Relaxed surfaces of Ca3ScCrO6 (R-3c)

Miller indices refer to the conventional cell with roughly a = 9.2 Å, c = 10.6 Å. A slab's termination, or an adsorbate's site, needn't be the most stable one. Unless it was free, the lattice is the bulk crystal's, which may come from another functional.

A (11-20) slab (18 Ca, 6 Cr, 36 O and 6 Sc atoms), relaxed in r2SCAN:
66
Lattice="6.4082 0 0 -0.4713 8.8818 0 0 0 27.6123" pbc="T T F"
O 0.271 5.605 7.693
O 2.227 7.717 7.693
Ca 0.878 0.586 7.753
Ca 2.091 3.857 7.754
Ca 4.452 6.661 8.127
O 2.816 1.753 8.294
O 0.152 2.688 8.291
O 5.189 0.122 8.557
O 4.188 4.32 8.558
Sc 4.689 2.22 9.077
Cr 6.092 4.464 9.145
Cr 2.814 8.858 9.146
Sc 1.249 6.661 9.159
O 1.567 4.642 9.842
O 0.931 8.68 9.842
O 5.774 6.16 10.114
O 3.133 7.161 10.114
Ca 1.484 2.221 10.489
O 3.816 1.098 10.692
O 5.562 3.342 10.691
Ca 3.658 5.019 10.893
Ca 5.248 8.303 10.893
Ca 0.45 5.051 12.104
Ca 2.047 8.272 12.104
O 0.53 1.126 12.27
O 2.439 3.314 12.27
Ca 4.689 2.22 12.519
O 2.603 6.144 12.868
O -0.106 7.178 12.868
O 4.832 4.662 13.179
O 4.073 8.661 13.179
Cr 0 0 13.806
Sc 1.484 2.22 13.826
Cr 2.968 4.441 13.806
Sc 4.452 6.661 13.786
O 1.863 0.221 14.433
O 1.105 4.22 14.433
O 6.043 1.703 14.744
O 3.333 2.738 14.744
Ca 1.248 6.662 15.093
O 3.498 5.567 15.342
O 5.406 7.756 15.343
Ca 3.89 0.61 15.508
Ca 5.486 3.831 15.508
Ca 0.688 0.579 16.719
Ca 2.279 3.862 16.719
O 0.375 5.54 16.921
O 2.121 7.784 16.921
Ca 4.453 6.661 17.123
O 2.804 1.721 17.498
O 0.163 2.721 17.498
O 5.006 0.202 17.77
O 4.37 4.24 17.77
Cr 3.123 0.024 18.466
Sc 4.688 2.22 18.453
Cr -0.155 4.418 18.467
Sc 1.248 6.662 18.535
O 1.749 4.562 19.054
O 0.748 8.76 19.055
O 5.785 6.194 19.321
O 3.121 7.129 19.318
Ca 1.485 2.22 19.485
O 3.71 1.165 19.919
O 5.665 3.276 19.919
Ca 3.846 5.025 19.858
Ca 5.058 8.296 19.859

A (12-32) slab (24 Ca, 8 Cr, 48 O and 8 Sc atoms), relaxed in r2SCAN:
88
Lattice="8.8943 0 0 -0.3395 11.2293 0 0 0 25.6452" pbc="T T F"
Sc 6.137 6.594 7.661
O 6.908 8.473 7.735
O 7.97 5.838 7.77
O 4.446 5.647 7.939
Ca 8.53 10.062 8.059
O 0.973 8.14 8.211
Ca 1.388 5.443 8.262
O 0.508 3.38 8.598
Ca 4.649 3.539 8.626
O 6.649 2.635 8.688
Cr 8.246 1.732 8.896
Cr 8.196 7.417 8.916
O 1.187 0.653 9.015
O 7.342 0.05 9.294
Ca 2.921 11.034 9.466
O 6.463 6.787 9.705
O 3.554 8.699 9.672
Ca 5.907 9.264 9.681
Ca 7.629 4.512 9.795
Sc 1.632 2.55 10.015
O 2.705 4.464 10.034
O 3.684 1.934 10.08
O 0.449 6.411 10.182
Sc 1.498 8.26 10.172
O 8.332 8.91 10.201
Ca 4.303 6.327 10.331
O 8.555 2.079 10.733
O 5.476 4.142 10.702
Ca 6.076 1.512 10.819
O 4.639 10.781 11.213
Ca -0.306 10.943 11.229
O 1.874 10.092 11.278
Cr 3.75 3.489 11.414
Cr 3.605 9.143 11.593
Ca 7.486 7.344 11.907
O 2.538 7.518 11.903
O 5.344 8.269 11.892
Ca 1.467 5.436 12.035
O 2.046 2.839 12.12
O 7.944 4.745 12.148
O 3.867 5.042 12.609
Ca 3.19 0.688 12.684
Sc 5.91 4.375 12.718
O 7.158 0.666 12.85
O 4.826 2.546 12.795
Sc 5.734 10.067 12.928
Ca 8.793 2.525 12.962
O 7.777 9.4 13.036
O 1.043 0.373 13.525
O 3.699 9.697 13.497
Ca 1.282 9.006 13.61
O 0.211 6.924 13.742
Ca 4.158 7.098 13.738
O 6.3 6.173 13.753
Cr 8.039 5.298 14.052
Cr 7.894 10.952 14.231
Ca 3.056 3.499 14.416
O 7.005 3.66 14.432
O 0.876 4.35 14.367
Ca 5.908 1.7 14.826
O 3.428 1.134 14.912
O 6.168 10.3 14.943
Ca 7.341 8.115 15.314
O 3.312 5.532 15.444
Sc 1.252 6.182 15.473
O 2.301 8.03 15.463
Sc 1.457 0.662 15.63
O 8.299 1.279 15.565
O 0.045 9.977 15.611
O 5.181 7.655 15.94
Ca 4.014 9.93 15.85
Ca 5.737 5.178 15.964
O 8.09 5.742 15.973
Ca 8.723 3.408 16.179
O 4.641 3.163 16.351
O 1.902 2.559 16.63
Cr 3.737 1.48 16.75
Cr 3.448 7.025 16.729
O 5.334 0.578 16.957
Ca 6.995 10.903 17.019
O 2.241 11.062 17.047
O 1.776 6.301 17.434
Ca 1.361 8.999 17.383
Ca 3.114 4.38 17.586
O 7.197 8.795 17.706
O 4.735 5.968 17.91
O 3.674 8.603 17.875
Sc 5.507 7.848 17.984

A (11-23) slab (24 Ca, 8 Cr, 48 O and 8 Sc atoms, net moment 0.4 μB), relaxed in r2SCAN with the first 36 atoms held:
88
Lattice="6.4082 0 0 0.2356 14.5364 0 0 0 26.6362" pbc="T T F"
O 2.861 4.36 11.175
Ca 4.217 6.584 11.353
Ca 0.231 11.885 11.353
Ca 1.794 2.109 11.618
Cr 5.701 0.323 11.676
O 3.837 0.985 11.656
Ca 3.436 13.074 11.735
O 1.393 14.197 11.697
Ca 4.999 3.298 12
Ca 1.013 8.599 12
O 2.369 10.822 12.178
Sc 4.217 9.788 12.381
O 1.963 6.529 12.501
O 0.633 4.19 12.684
O 5.167 7.976 12.965
O 5.573 13.458 13.024
Cr 2.497 4.716 13.086
O 6.065 10.511 13.148
O 6.236 1.457 13.207
O 4.361 5.243 13.488
O 3.032 2.904 13.671
Sc 1.013 14.181 13.791
O 2.861 13.147 13.994
Ca 3.981 0.834 14.172
Ca 6.404 6.135 14.172
Ca 1.794 10.895 14.437
O 1.157 8.448 14.516
Cr 5.701 9.11 14.496
O 3.837 9.772 14.475
Ca 3.2 7.324 14.554
Ca 0.777 2.849 14.819
Ca 4.999 12.085 14.819
O 2.133 5.073 14.997
Sc 3.981 4.038 15.2
O 1.727 0.779 15.32
O 0.633 12.976 15.503
O 6.531 7.723 7.794
O 6.516 12.388 7.783
Sc 1.338 11.024 8.234
O 3.195 10.059 8.336
O 3.324 14.296 8.395
Ca 4.418 12.39 8.614
Ca 2.155 7.797 8.743
Ca 0.568 3.207 8.789
Cr 6.037 6.286 8.799
O 1.445 5.401 8.896
O 4.173 6.725 8.899
Ca 3.506 4.504 9.056
Ca 1.151 14.082 9.085
Ca 5.158 8.945 9.17
O 2.593 2.398 9.284
Sc 4.018 0.963 9.546
O 2.161 12.161 9.711
O 0.846 9.878 9.821
O 6.07 1.654 10.113
O 5.633 4.588 10.086
O 5.398 13.681 10.227
Cr 2.753 10.404 10.285
O 6.43 7.136 10.468
O 4.588 10.956 10.666
O 3.255 8.614 10.856
Sc 1.007 5.401 10.997
O 4.952 2.245 15.678
O 5.336 7.678 15.789
Cr 2.46 13.52 15.908
O 5.82 4.737 16.005
O 6.228 10.21 16.03
O 4.376 14.01 16.318
O 3.002 11.723 16.548
Sc 0.767 8.329 16.58
O 2.659 7.256 16.799
Ca 6.239 0.46 17.021
Ca 1.525 5.01 17.171
O 0.831 2.705 17.265
Cr 5.378 3.113 17.321
O 3.587 4.012 17.268
Ca 4.138 9.775 17.302
Ca 2.835 1.661 17.456
Ca 4.833 6.347 17.571
Ca 0.808 11.513 17.618
O 2.024 13.89 17.832
O 1.764 9.48 18.011
Sc 3.889 12.937 17.951
O 0.544 6.926 18.131
O 4.874 1.663 18.347
O 5.148 11.615 18.414
Cr 2.297 7.812 18.571
O 3.983 7.943 18.978

A (01-12) slab (18 Ca, 6 Cr, 36 O and 6 Sc atoms, net moment 0.6 μB), relaxed in r2SCAN with the first 26 atoms held:
66
Lattice="6.4082 0 0 0 9.2276 0 0 0 28.9434" pbc="T T F"
O 0.299 6.161 11.951
O 3.503 7.68 11.951
O 2.604 0.923 12.552
O 5.809 3.691 12.552
Sc 4.453 0 13.061
Sc 1.249 4.614 13.061
Ca 4.453 5.863 13.061
Ca 1.249 7.979 13.061
O 6.301 0.923 13.57
O 3.097 3.691 13.57
O 2.198 6.161 14.171
O 5.402 7.68 14.171
Ca 2.03 1.682 14.68
Ca 5.234 2.931 14.68
O 4.073 0.624 15.059
O 0.869 3.99 15.059
Cr 5.937 0 15.281
Cr 2.733 4.614 15.281
O 4.597 5.238 15.503
O 1.393 8.604 15.503
Ca 0.231 6.296 15.882
Ca 3.436 7.545 15.882
O 0.063 1.547 16.392
O 3.267 3.067 16.392
O 2.369 5.537 16.992
O 5.573 8.304 16.992
O 0.362 1.173 7.864
O 3.569 3.371 7.868
Ca 4.653 1.43 8.602
Ca 1.435 3.188 8.587
Sc 4.763 4.63 8.631
Sc 1.614 9.219 8.652
O 0.228 5.565 9.11
O 3.483 8.336 9.104
O 2.446 1.502 9.737
O 5.666 3.116 9.73
Ca 2.186 6.303 10.289
Ca 5.382 7.496 10.292
O 4.295 5.286 10.531
O 1.095 8.521 10.475
Cr 6.197 4.63 10.828
Cr 3.011 9.218 10.838
O 1.632 3.99 11.04
O 4.837 0.632 11.052
Ca 0.454 1.688 11.465
Ca 3.663 2.953 11.463
Sc 4.243 4.657 17.545
Sc 1.038 9.185 17.546
Ca 4.205 1.259 17.553
Ca 1.001 3.355 17.552
O 6.046 5.603 18.042
O 2.842 8.239 18.042
O 1.996 1.523 18.54
O 5.201 3.092 18.54
Ca 1.761 6.252 19.05
Ca 4.965 7.59 19.05
O 3.861 5.33 19.498
O 0.656 8.511 19.498
Cr 2.427 0.215 19.837
Cr 5.631 4.398 19.837
O 4.275 0.446 19.873
O 1.07 4.17 19.873
Ca 6.149 1.494 20.588
Ca 2.944 3.116 20.586
O 1.896 1.201 21.224
O 5.1 3.413 21.223

A (31-42) slab (30 Ca, 10 Cr, 60 O and 10 Sc atoms), relaxed in r2SCAN:
110
Lattice="6.4082 0 0 -0.9426 20.0174 0 0 0 26.9786" pbc="T T F"
O 0.968 19.34 7.508
Ca 0.432 0.807 8.308
Sc 0.39 17.749 8.466
O -0.525 11.66 8.87
O 4.819 0.098 8.956
O 3.713 9.97 9.044
O 5.294 16.498 8.961
Ca 3.147 15.555 9.315
Cr 1.998 19.651 9.252
O 2.506 1.56 9.378
Ca 3.784 12.129 9.37
O 2.196 17.589 9.368
Cr 5.439 9.845 9.575
O 1.806 13.545 9.561
Ca 0.811 7.436 9.703
O 6.289 2.444 9.784
Ca 1.906 3.669 9.826
O 0.103 19.148 9.92
O 0.993 9.644 10.207
Sc 4.399 1.662 10.268
O 0.313 5.32 10.443
O 5.214 8.021 10.361
Sc 0.719 11.693 10.376
Ca -0.141 14.89 10.368
Ca 4.446 18.383 10.56
O 3.994 3.848 10.678
O 4.166 14.157 10.924
Ca 3.102 9.453 11.156
O 2.544 19.895 11.176
Cr 5.873 3.662 11.283
O 5.318 10.751 11.252
Ca 4.324 6.235 11.39
O 1.955 15.609 11.449
Ca 1.203 1.023 11.511
O 2.127 7.235 11.526
O 2.642 11.75 11.491
Cr 2.294 13.655 11.457
Ca 1.295 17.806 11.716
O 5.612 16.486 11.898
O 0.427 13.194 11.952
O 1.341 3.461 12.061
O 5.261 1.998 12.196
Sc 1.078 5.571 12.4
Ca -0.07 8.961 12.351
Sc 3.786 15.609 12.497
O -0.712 19.289 12.621
Ca 4.775 12.331 12.739
O 3.367 17.649 12.838
O 5.571 4.786 12.859
Ca 3.432 3.37 13.193
O 4.361 8.049 13.179
Ca 4.404 0.116 13.305
O 2.857 13.93 13.357
O 2.876 5.615 13.506
Cr 2.497 7.569 13.489
O 2.119 9.523 13.472
Cr 5.23 17.578 13.489
O 2.137 1.208 13.622
Ca 0.591 15.022 13.673
O 0.633 7.089 13.799
Ca 1.562 11.768 13.785
O 5.832 10.352 14.12
O 0.685 17.506 14.14
Ca 0.22 2.807 14.239
O 4.764 15.866 14.357
Sc 0.265 19.547 14.482
Ca 5.064 6.177 14.628
Sc 3.916 9.567 14.578
O -0.267 13.14 14.782
O 3.653 11.677 14.917
O 4.568 1.944 15.026
O 4.848 18.67 15.081
Ca 2.757 17.349 15.263
Cr 2.701 1.483 15.522
O 2.353 3.388 15.488
O 2.867 7.903 15.452
Ca 3.791 14.115 15.468
O 2.097 19.546 15.53
Ca 0.671 8.903 15.589
O 6.085 4.387 15.727
Cr 5.529 11.476 15.695
Ca 1.892 5.685 15.822
O 1.508 15.26 15.802
O 0.829 0.98 16.055
O 1.001 11.29 16.301
Ca -0.394 16.772 16.418
O 4.682 9.818 16.536
Ca 5.136 0.248 16.611
Sc 4.276 3.445 16.603
O -0.22 7.117 16.618
Sc 0.596 13.476 16.711
O 4.002 5.494 16.772
O 3.949 16.007 17.059
Ca 3.088 11.469 17.153
O 5.114 12.694 17.195
Ca 4.183 7.702 17.275
O 3.188 1.593 17.417
Cr 5.963 5.293 17.403
Ca 1.211 3.009 17.609
O 2.488 13.578 17.601
O 1.856 17.567 17.61
Cr 2.054 15.504 17.727
Ca 0.905 19.6 17.664
O 1.282 5.168 17.935
O 0.176 15.04 18.023
O 5.166 18.657 18.017
O 5.52 3.478 18.108
Sc 3.662 17.407 18.512
Ca 4.562 14.331 18.671
O 3.084 15.815 19.47

A (21-31) slab (24 Ca, 8 Cr, 48 O and 8 Sc atoms), relaxed in r2SCAN with the first 37 atoms held:
88
Lattice="6.4082 0 0 -0.7069 14.099 0 0 0 28.1168" pbc="T T F"
O 3.503 1.72 11.887
Ca 1.249 2.866 11.969
O 1.393 5.379 12.177
Sc 1.013 7.471 12.242
O 4.361 9.984 12.451
O 5.402 3.817 12.614
Ca 1.559 13.748 12.635
O 2.133 11.489 12.656
O 5.573 6.688 12.947
Cr 2.497 9.57 12.968
O -0.579 12.451 12.989
O 0.299 1.223 13.323
Ca 3.436 5.391 13.302
O 2.861 7.65 13.281
O 0.633 9.155 13.485
Sc 3.981 11.668 13.695
O 3.602 13.76 13.759
Ca 4.453 2.174 13.968
O 2.198 3.32 14.049
Ca 4.999 8.451 14.361
Cr 5.466 13.766 14.422
Ca 0.231 4.982 14.482
O 3.032 10.113 14.794
Ca 0.777 11.259 14.875
Sc 1.249 1.765 15.148
O 0.921 13.772 15.084
O 4.597 4.277 15.358
Ca 1.794 8.042 15.542
O 4.931 12.21 15.52
O 2.369 5.782 15.563
O 5.809 0.982 15.854
Cr 2.733 3.863 15.875
O 6.065 6.745 15.896
O 3.097 1.944 16.187
O -0.172 9.615 16.23
Ca 2.964 13.783 16.208
O 0.869 3.449 16.392
O -0.602 12.945 7.773
O 3.625 11.376 8.147
Ca 3.696 13.589 8.103
O 2.341 0.645 8.29
Cr 5.348 11.265 8.671
Ca 0.577 2.109 8.857
Ca 0.717 8.872 9.215
Sc 0.68 13.15 9.26
O 0.934 11.082 9.367
O 4.871 1.537 9.536
O 5.105 9.521 9.696
O 2.562 3.132 9.827
Cr 2.964 1.161 10.039
Ca 1.931 5.228 9.964
O -0.074 3.994 10.116
O 5.259 12.325 10.244
Ca 3.073 11.095 10.314
O 0.195 6.936 10.39
O 2.59 13.382 10.403
O 1.093 0.784 10.632
Sc 4.446 3.252 10.687
O 4.018 5.46 10.879
Ca 4.306 7.954 11.076
O 2.024 8.955 11.106
Ca 5.419 0.055 11.411
Cr 5.895 5.377 11.462
Ca -0.07 10.781 11.544
Sc 4.23 5.938 16.663
O 3.89 8.048 16.692
Ca 4.008 10.598 16.811
O 1.728 11.789 17.026
Ca 5.152 2.718 17.116
Cr 5.774 8.046 17.36
Ca -0.173 13.324 17.363
Ca 0.997 5.695 17.58
O 3.117 4.33 17.755
O 1.291 7.983 17.939
Sc 0.831 10.157 18.123
O 4.181 12.708 18.17
Ca 1.849 2.255 18.275
O 5.221 6.43 18.362
O 2.803 0.243 18.508
O 6.096 1.437 18.778
O 5.373 9.405 18.751
Ca 3.397 8.198 18.905
Cr 2.285 12.289 18.896
O 2.727 10.353 19.025
O 0.41 11.865 19.247
Sc 4.616 0.184 19.411
Ca 4.797 11.251 19.969
O 3.325 12.843 20.581

A (10-11) slab (12 Ca, 4 Cr, 24 O and 4 Sc atoms), relaxed in r2SCAN with the first 16 atoms held:
44
Lattice="6.4082 0 0 -0.2356 6.4038 0 0 0 27.2254" pbc="T T F"
O 5.573 0.033 11.256
Ca -0.004 4.22 11.849
O 2.861 0.739 11.99
O 4.361 3.194 12.31
Cr 2.497 2.591 12.583
O 0.633 1.987 12.855
O 2.133 4.443 13.175
Ca 4.999 0.962 13.316
O 5.83 5.149 13.909
Ca 1.794 0.062 14.182
Sc 3.981 4.131 14.182
O 3.032 2.246 14.456
Ca 0.777 3.231 15.049
O 3.602 5.966 15.19
O 6.236 1.151 15.509
Cr 5.466 5.67 15.782
O -0.136 5.152 7.589
Ca 1.962 0.373 7.945
Sc 4.372 4.284 7.871
O 3.109 2.75 7.988
O 3.757 6.02 8.723
Ca 1.045 3.485 8.77
O 0.182 1.366 9.075
Cr 5.728 5.913 9.353
O 5.192 3.996 9.693
O 1.154 5.617 10
Ca 4.207 1.942 10.089
O 1.978 2.921 10.719
Sc 1.014 1.046 11.039
Ca 3.208 5.098 11.042
O 4.943 3.773 16.005
O 0.931 5.354 16.302
Ca 3.954 1.729 16.488
O 1.754 2.662 17.023
Sc 0.856 0.75 17.419
Ca 2.95 4.924 17.488
O 5.147 6.102 17.711
Ca 6.081 3.917 18.199
O 2.726 0.626 18.298
O 4.022 2.976 18.69
Cr 2.144 2.563 18.877
O 0.318 1.809 19.079
O 1.632 4.218 19.278
Ca 4.715 0.983 19.435

A (01-11) slab (30 Ca, 10 Cr, 60 O and 10 Sc atoms), relaxed in r2SCAN with the first 44 atoms held:
110
Lattice="9.2276 0 0 -4.6138 13.3415 0 0 0 26.2935" pbc="T T F"
Cr 0 12.832 11.121
O -3.067 8.937 11.318
Ca 1.682 0.353 11.454
O 0.923 6.563 11.519
O 0.624 11.001 11.532
Sc 0 4.651 11.654
Ca 5.863 4.651 11.654
O 0.923 2.738 11.789
O -3.99 11.642 11.776
Ca 1.682 8.948 11.854
O 6.161 0.364 11.99
Cr 4.614 9.811 12.187
O -1.547 5.916 12.384
Ca -1.682 10.674 12.52
O 3.691 3.542 12.585
O 3.99 7.979 12.598
Sc 4.614 1.629 12.72
Ca 7.979 1.629 12.72
O -0.624 8.621 12.843
Ca 2.931 5.927 12.921
O -0.923 13.059 12.855
O 3.067 10.685 13.056
Cr 0 6.789 13.254
O 6.161 2.894 13.451
Ca 6.296 7.652 13.587
O 0.923 0.52 13.652
O 0.624 4.958 13.665
Ca 1.249 11.949 13.787
Sc 4.614 11.949 13.787
O 5.238 5.6 13.909
O 5.537 10.037 13.922
Ca 1.682 2.905 13.987
O 1.547 7.663 14.123
Cr 4.614 3.768 14.32
O 3.067 13.214 14.517
O 3.99 1.937 14.731
Ca 7.545 4.631 14.653
O -0.923 10.84 14.718
Sc 0 8.928 14.853
Ca 3.365 8.928 14.853
O -0.624 2.578 14.976
O -0.923 7.016 14.988
Ca -1.682 13.225 15.054
O 3.067 4.642 15.19
O 0.793 10.142 7.601
O -3.026 12.618 7.833
Cr -0.135 8.534 8.073
O -0.423 6.697 8.313
Ca 2.88 9.656 8.331
Sc 0.008 0.228 8.418
O 8.198 2.207 8.365
Ca 3.269 0.319 8.587
Ca -1.361 4.59 8.635
O 3.759 7.337 8.67
O 3.814 11.732 8.723
O -1.494 9.478 8.889
O 5.14 3.795 9.124
Cr 4.661 5.556 9.067
O 1.573 1.57 9.327
Ca -3.275 10.874 9.335
Ca 1.624 6.431 9.387
Sc 0.064 10.79 9.397
O 0.859 12.756 9.371
O 0.918 8.7 9.649
Ca 6.359 1.664 9.71
O 0.714 4.351 9.698
O 6.128 6.336 9.868
Cr 0.023 2.47 10.006
O -1.539 12.005 10.264
Ca 2.865 3.278 10.389
O 8.605 0.694 10.514
Ca -1.319 7.698 10.527
Sc 4.585 7.735 10.524
O 3.629 9.568 10.506
O 4.026 1.364 10.742
O 3.676 5.667 10.662
Ca 2.959 12.01 10.774
O 7.661 3.443 10.867
Cr -0.004 0.748 15.387
Ca 6.26 1.621 15.692
O 1.595 10.206 15.655
O -4.071 12.208 15.824
Sc 4.572 5.843 15.933
O 5.521 7.917 15.909
O 5.512 4.026 16.021
Ca 1.306 5.747 15.98
O 0.597 12.914 16.02
Ca -2.877 10.314 16.093
O 1.561 1.547 16.18
Cr -0.016 11.125 16.513
Ca 2.877 12.098 16.731
O 2.997 7.242 16.753
O -0.551 9.086 16.906
Sc 0.018 2.956 16.964
O -1.134 4.719 17
Ca -1.728 7.029 17.032
Ca 3.266 2.72 17.08
O 8.422 0.946 17.209
O -1.578 11.965 17.206
O 1.516 4.035 17.448
Cr 4.522 7.982 17.493
O 3.994 9.743 17.513
O 5.49 1.881 17.818
Ca 1.685 9.331 17.777
O 5.417 6.225 17.855
Ca -3.259 13.3 17.885
Sc 4.632 0.063 18.085
Ca 6.216 4.038 18.059
O 1.086 11.463 18.149
O 3.045 0.987 18.659
